Relaxed crystal structures

Ba2CaMoO6 (C2/m), relaxed in r2SCAN+U:
{"group": "C2/m", "cell": {"a": 10.266, "b": 5.923, "c": 5.954, "beta": 125.35}, "sites": [["Ba", "4i", 0.2498, 0, 0.7487], ["Ca", "2a", 0, 0, 0], ["Mo", "2d", 0, 0.5, 0.5], ["O", "4i", 0.2721, 0, 0.2339], ["O", "8j", 0.0197, 0.2709, 0.2926]]}

Ca2HfMoO6 (P21/c), relaxed in r2SCAN+U:
{"group": "P2_1/c", "cell": {"a": 5.531, "b": 5.695, "c": 9.582, "beta": 124.99}, "sites": [["Hf", "2a", 0, 0, 0], ["Ca", "4e", 0.2336, 0.0512, 0.7493], ["Mo", "2d", 0.5, 0, 0.5], ["O", "4e", 0.1424, 0.2063, 0.4437], ["O", "4e", 0.2511, 0.7087, 0.4479], ["O", "4e", 0.3543, 0.0338, 0.2541]]}

Ca2HfMoO6 (P21/c), relaxed in r2SCAN+U:
{"group": "P2_1/c", "cell": {"a": 7.855, "b": 5.519, "c": 5.697, "beta": 90.55}, "sites": [["Hf", "2c", 0, 0.5, 0], ["Mo", "2d", 0.5, 0.5, 0], ["Ca", "4e", 0.2599, 0.9844, 0.0529], ["O", "4e", 0.2543, 0.1013, 0.4661], ["O", "4e", 0.0565, 0.6965, 0.3005], ["O", "4e", 0.4492, 0.695, 0.2881]]}

Ca2ThMoO6 (P21), relaxed in r2SCAN+U:
{"group": "P2_1", "cell": {"a": 5.646, "b": 5.925, "c": 8.125, "beta": 90.19}, "sites": [["Ca", "2a", 0.746, 0, 0.7676], ["Mo", "2a", 0.7429, 0.0003, 0.2446], ["Th", "2a", 0.2324, 0.0631, 0.4996], ["Ca", "2a", 0.2524, 0.9556, 0.0051], ["O", "2a", 0.4284, 0.1472, 0.2212], ["O", "2a", 0.0277, 0.8114, 0.3227], ["O", "2a", 0.5916, 0.6879, 0.1929], ["O", "2a", 0.937, 0.2893, 0.334], ["O", "2a", 0.8663, 0.0726, 0.0281], ["O", "2a", 0.622, 0.9409, 0.4911]]}

Ca2UMoO6 (P21/c), relaxed in r2SCAN+U:
{"group": "P2_1/c", "cell": {"a": 5.641, "b": 5.847, "c": 9.923, "beta": 125.29}, "sites": [["U", "2a", 0, 0, 0], ["Ca", "4e", 0.2367, 0.0549, 0.7526], ["Mo", "2d", 0.5, 0, 0.5], ["O", "4e", 0.1322, 0.1989, 0.4353], ["O", "4e", 0.2499, 0.6972, 0.4425], ["O", "4e", 0.3692, 0.0502, 0.2521]]}
